Relaxed surfaces of Ge17Se2 (P-4m2)

Miller indices refer to the conventional cell with roughly a = 4.0 Å, c = 28.3 Å. A slab's termination, or an adsorbate's site, needn't be the most stable one. Unless it was free, the lattice is the bulk crystal's, which may come from another functional.

A (001) slab (17 Ge and 2 Se atoms), relaxed in r2SCAN+rVV10:
19
Lattice="3.97 0 0 0 3.97 0 0 0 39.4873" pbc="T T F"
Se 1.985 0 6.95
Ge 0 0 8.381
Ge 0 1.985 9.79
Ge 1.985 1.985 11.206
Ge 1.985 0 12.634
Ge 0 0 14.054
Ge 0 1.985 15.478
Ge 1.985 1.985 16.899
Ge 1.985 0 18.322
Ge 0 0 19.744
Ge 0 1.985 21.165
Ge 1.985 1.985 22.588
Ge 1.985 0 24.01
Ge 0 0 25.433
Ge 0 1.985 26.853
Ge 1.985 1.985 28.281
Ge 1.985 0 29.697
Ge 0 0 31.107
Se 0 1.985 32.537

A (112) slab (68 Ge and 8 Se atoms), relaxed in r2SCAN+rVV10:
76
Lattice="5.6145 0 0 0 28.6522 0 0 0 24.4195" pbc="T T F"
Ge 5.426 8.071 6.877
Ge 0.999 2.87 7.161
Ge 0.66 16.972 7.181
Se 4.424 15.323 7.257
Ge 4.697 22.166 7.603
Ge 4.992 0.96 7.703
Ge 3.64 19.964 7.739
Ge 0.319 27.351 7.712
Ge 3.19 24.136 7.783
Ge 3.701 9.62 7.908
Ge 4.625 6.343 8.413
Ge 2.774 1.708 8.559
Ge 1.46 8.769 8.607
Ge 2.611 16.086 8.646
Ge 1.135 23.131 8.63
Ge 5.517 18.701 8.856
Ge 4.234 25.999 9.048
Ge 0.076 4.236 9.064
Se 4.314 11.323 9.401
Ge 2.815 21.587 9.591
Ge 1.409 28.625 9.644
Ge 2.794 7.08 9.829
Se 1.582 14.246 9.931
Ge 4.153 17.21 10.237
Ge 4.099 2.84 10.32
Ge 5.58 24.389 10.36
Ge 0.28 9.848 10.486
Ge 1.289 19.784 10.597
Ge 2.775 26.95 10.781
Ge 1.352 5.378 10.879
Ge 0.015 15.461 11.25
Ge 5.599 1.144 11.281
Ge 4.137 22.679 11.359
Ge 4.256 8.229 11.468
Ge 2.763 18.301 11.885
Ge 1.431 25.363 12.046
Ge 2.79 3.826 12.127
Se 1.575 11.085 12.076
Se 4.382 13.716 12.343
Ge 5.597 20.976 12.292
Ge 4.238 28.091 12.374
Ge 5.57 6.5 12.535
Ge 1.449 16.573 12.951
Ge 1.33 2.123 13.061
Ge 2.791 23.657 13.139
Ge 2.822 9.34 13.17
Ge 4.16 19.423 13.54
Ge 5.582 26.504 13.639
Ge 4.097 5.017 13.823
Ge 3.087 14.953 13.934
Ge 2.772 0.413 14.06
Ge 1.292 21.961 14.1
Ge 1.346 7.591 14.183
Se 4.389 10.556 14.489
Ge 5.601 17.721 14.59
Ge 0.008 3.215 14.828
Ge 4.216 24.828 14.776
Se 1.507 13.479 15.018
Ge 2.883 20.566 15.355
Ge 1.426 27.454 15.371
Ge 2.709 6.101 15.564
Ge 3.942 1.67 15.789
Ge 5.418 8.715 15.773
Ge 4.267 16.033 15.813
Ge 5.582 23.094 15.86
Ge 1.818 18.458 16.007
Ge 0.894 15.182 16.511
Ge 0.383 0.666 16.637
Ge 0.832 4.837 16.68
Ge 2.184 23.842 16.716
Ge 3.127 26.103 16.708
Ge 1.89 2.635 16.816
Ge 3.467 7.83 17.239
Se 1.617 9.479 17.163
Ge 3.806 21.931 17.259
Ge 2.618 16.731 17.543

A (111) slab (68 Ge and 8 Se atoms), relaxed in r2SCAN+rVV10 with the first 29 atoms held:
76
Lattice="5.6145 0 0 2.8072 28.2366 0 0 0 24.9477" pbc="T T F"
Ge 1.404 9.486 10.466
Ge 5.614 24.848 10.59
Se 4.211 12.312 10.748
Ge 2.807 27.678 10.873
Se 7.018 14.809 10.998
Ge 2.807 2.272 11.156
Ge 4.211 17.635 11.28
Ge 5.614 5.103 11.439
Ge 7.018 20.464 11.563
Ge 2.807 7.937 11.722
Ge 4.211 23.294 11.846
Ge 5.614 10.748 12.003
Ge 7.018 26.124 12.128
Ge 1.404 0.717 12.411
Ge 5.614 16.093 12.537
Ge 4.211 3.547 12.694
Ge 2.807 18.904 12.818
Ge 1.404 6.377 12.977
Ge 5.614 21.738 13.101
Ge 4.211 9.206 13.259
Ge 2.807 24.569 13.384
Se 1.404 12.033 13.542
Ge 5.614 27.399 13.666
Se 4.211 14.53 13.791
Ge 5.614 1.993 13.949
Ge 7.018 17.356 14.073
Ge 2.807 4.824 14.232
Ge 4.211 20.185 14.356
Ge 5.614 7.658 14.515
Ge 4.939 4.295 6.876
Ge 3.061 19.271 6.895
Ge 5.022 10.228 7.477
Ge 3.174 24.785 7.454
Ge 4.794 17.516 7.558
Ge 0.971 6.02 7.877
Se 1.281 11.816 7.865
Ge 4.901 22.981 8.048
Ge 0.27 2.335 8.342
Se 4.137 15.391 8.318
Ge 2.078 0.332 8.424
Ge 7.037 18.127 8.379
Ge 3.153 5.151 8.545
Ge 4.073 20.753 8.675
Ge 5.698 8.165 8.845
Ge 7.075 23.675 8.95
Ge 3.06 10.797 9.164
Ge 4.126 26.327 9.23
Ge 4.178 1.01 9.552
Ge 2.581 16.489 9.81
Ge 1.452 3.823 9.892
Ge 5.55 19.304 10.001
Ge 4.197 6.683 10.159
Ge 2.711 22.041 10.284
Ge 2.614 10.382 14.744
Ge 7.051 23.06 14.704
Ge 4.232 25.778 14.949
Ge 4.27 0.409 15.21
Ge 3.021 16.02 15.372
Ge 1.341 3.289 15.551
Ge 5.634 18.618 15.666
Ge 4.259 6.008 15.832
Ge 3.057 21.6 15.989
Ge 1.469 8.759 16.187
Se 4.194 11.475 16.206
Ge 5.773 24.427 16.321
Ge 3.005 27.229 16.51
Ge 6.487 20.74 16.643
Ge 3.244 2.186 16.734
Se 6.855 14.999 16.655
Ge 4.811 9.331 16.973
Ge 4.965 16.579 17.055
Ge 5.205 4.057 17.198
Ge 5.256 28.151 17.325
Ge 3.142 7.529 17.543
Ge 4.82 22.423 17.586
Ge 6.791 26.168 17.913

A (113) slab (68 Ge and 8 Se atoms), relaxed in r2SCAN+rVV10 with the first 30 atoms held:
76
Lattice="5.6145 0 0 2.8072 29.3317 0 0 0 24.3185" pbc="T T F"
Ge 4.211 19.7 10.118
Ge 2.807 15.223 10.241
Se 4.211 11.046 10.454
Ge 2.807 6.566 10.577
Ge 4.211 2.071 10.695
Ge 5.614 26.914 10.815
Ge 7.018 22.424 10.934
Ge 5.614 17.929 11.052
Se 1.404 13.45 11.175
Ge 5.614 9.272 11.388
Ge 1.404 4.795 11.512
Ge 5.614 0.307 11.631
Ge 4.211 25.149 11.751
Ge 2.807 20.657 11.87
Ge 4.211 16.17 11.99
Ge 4.211 7.519 12.328
Ge 2.807 3.032 12.448
Ge 7.018 27.873 12.568
Ge 5.614 23.383 12.687
Ge 7.018 18.894 12.807
Ge 5.614 14.417 12.93
Se 1.404 10.24 13.144
Ge 5.614 5.76 13.266
Ge 1.404 1.265 13.384
Ge 2.807 26.108 13.504
Ge 4.211 21.618 13.623
Ge 2.807 17.123 13.741
Se 4.211 12.644 13.864
Ge 2.807 8.466 14.077
Ge 4.211 3.989 14.201
Ge 5.285 9.293 6.772
Ge 4.819 0.53 6.991
Ge 7.597 21.008 7.212
Se 1.505 10.811 7.319
Ge 1.826 4.828 7.639
Ge 5.873 6.959 7.805
Ge 4.551 25.273 7.83
Ge 1.087 2.402 7.876
Ge 4.852 16.967 7.881
Ge 3.882 22.82 8.112
Ge 2.874 27.543 8.054
Ge 2.909 18.778 8.295
Se 4.321 14.701 8.487
Ge 3.244 9.658 8.601
Ge 4.052 5.517 8.748
Ge 2.998 1.006 8.809
Ge 6.807 25.901 8.955
Ge 5.785 21.406 9.056
Ge 7.02 17.088 9.226
Ge 1.421 8.232 9.612
Ge 5.605 3.833 9.704
Ge 4.219 28.64 9.843
Ge 2.776 24.228 9.941
Ge 5.584 28.794 14.377
Ge 7.026 24.381 14.476
Ge 5.605 19.856 14.614
Ge 7.036 15.458 14.707
Ge 1.406 6.602 15.093
Ge 5.785 2.283 15.263
Ge 4 27.12 15.364
Ge 2.998 22.684 15.509
Ge 4.052 18.173 15.571
Ge 3.244 14.032 15.717
Se 4.321 8.989 15.831
Ge 2.909 4.912 16.023
Ge 3.882 0.87 16.207
Ge 5.681 25.478 16.264
Ge 4.852 6.723 16.438
Ge 6.702 21.288 16.443
Ge 5.873 16.731 16.514
Ge 7.358 27.748 16.489
Ge 1.826 18.861 16.68
Se 1.505 12.878 17
Ge 1.982 2.682 17.107
Ge 4.819 23.159 17.327
Ge 5.285 14.397 17.546

A (100) slab (51 Ge and 6 Se atoms), relaxed in r2SCAN+rVV10 with the first 19 atoms held:
57
Lattice="3.97 0 0 0 28.0967 0 0 0 23.8251" pbc="T T F"
Ge 1.985 2.845 10.92
Ge 0 4.266 10.92
Ge 1.985 8.538 10.92
Ge 0 9.953 10.92
Se 0 15.303 10.92
Ge 1.985 19.559 10.92
Ge 0 20.987 10.92
Ge 1.985 25.252 10.92
Ge 0 26.675 10.92
Ge 0 0 12.905
Ge 1.985 1.422 12.905
Ge 0 5.69 12.905
Ge 1.985 7.11 12.905
Ge 0 11.363 12.905
Se 1.985 12.794 12.905
Ge 0 16.734 12.905
Ge 1.985 18.143 12.905
Ge 0 22.407 12.905
Ge 1.985 23.831 12.905
Ge 1.985 2.634 6.63
Ge 1.985 8.191 6.559
Ge 1.985 19.253 6.608
Ge 1.985 25.015 6.632
Se 0 15.263 7.229
Ge 0 9.426 7.311
Ge 0 3.845 7.409
Ge 0 20.49 7.403
Ge 0 26.239 7.399
Se 1.985 12.752 8.594
Ge 0 11.329 8.846
Ge 0 0.027 8.913
Ge 1.985 1.471 8.873
Ge 0 5.723 8.932
Ge 1.985 7.162 8.864
Ge 1.985 18.199 8.886
Ge 0 22.403 8.9
Ge 1.985 23.853 8.88
Ge 0 16.683 8.98
Ge 1.985 2.862 14.939
Ge 0 4.275 14.933
Ge 1.985 8.511 14.921
Ge 0 9.942 14.918
Se 0 15.383 14.856
Ge 1.985 19.5 14.944
Ge 0 21.028 14.946
Ge 1.985 25.251 14.925
Ge 0 26.694 14.94
Ge 0 17.279 16.308
Ge 1.985 0.968 16.443
Ge 1.985 23.345 16.427
Ge 0 6.174 16.453
Se 1.985 12.65 16.683
Ge 0 11.219 17.062
Ge 1.985 7.415 17.21
Ge 1.985 18.432 17.247
Ge 0 22.119 17.219
Ge 0 27.834 17.202

A (101) slab (51 Ge and 6 Se atoms), relaxed in r2SCAN+rVV10 with the first 19 atoms held:
57
Lattice="3.97 0 0 0 28.3758 0 0 0 25.12" pbc="T T F"
Ge 0 27.82 10.881
Ge 1.985 0.852 11.08
Se 0 14.875 11.057
Ge 0 5.078 11.677
Ge 1.985 19.089 11.652
Ge 1.985 6.484 11.876
Ge 0 20.503 11.852
Ge 1.985 24.726 12.448
Ge 0 10.696 12.471
Ge 0 26.135 12.648
Se 1.985 12.112 12.671
Ge 1.985 1.983 13.244
Ge 0 16.014 13.222
Ge 0 3.391 13.443
Ge 1.985 17.409 13.419
Ge 1.985 7.621 14.041
Ge 0 21.631 14.016
Ge 0 9.022 14.239
Ge 1.985 23.041 14.215
Ge 0 28.194 6.545
Se 0 15.217 7.428
Ge 1.985 19.402 7.353
Ge 1.985 0.876 7.509
Ge 1.985 7.319 7.662
Ge 0 6.023 8.28
Se 1.985 12.926 8.285
Ge 0 20.506 8.316
Ge 1.985 25.284 8.425
Ge 0 26.715 8.608
Ge 0 11.675 8.921
Ge 1.985 2.535 9.273
Ge 0 16.493 9.321
Ge 1.985 18.008 9.445
Ge 0 3.924 9.48
Ge 1.985 8.172 10.03
Ge 0 22.204 10.058
Ge 1.985 23.627 10.221
Ge 0 9.606 10.283
Ge 0 27.207 14.874
Ge 1.985 0.292 15.032
Se 0 14.398 14.954
Ge 0 4.469 15.647
Ge 1.985 18.451 15.636
Ge 1.985 5.856 15.828
Ge 0 19.978 15.841
Ge 1.985 24.365 16.35
Ge 0 10.121 16.457
Se 1.985 11.568 16.53
Ge 0 16.068 16.669
Ge 0 2.363 16.878
Ge 0 25.727 16.854
Ge 1.985 1.037 17.46
Ge 1.985 22.188 17.478
Ge 1.985 7.521 17.563
Ge 1.985 17.07 17.762
Ge 0 20.901 18.157
Ge 0 8.616 18.476
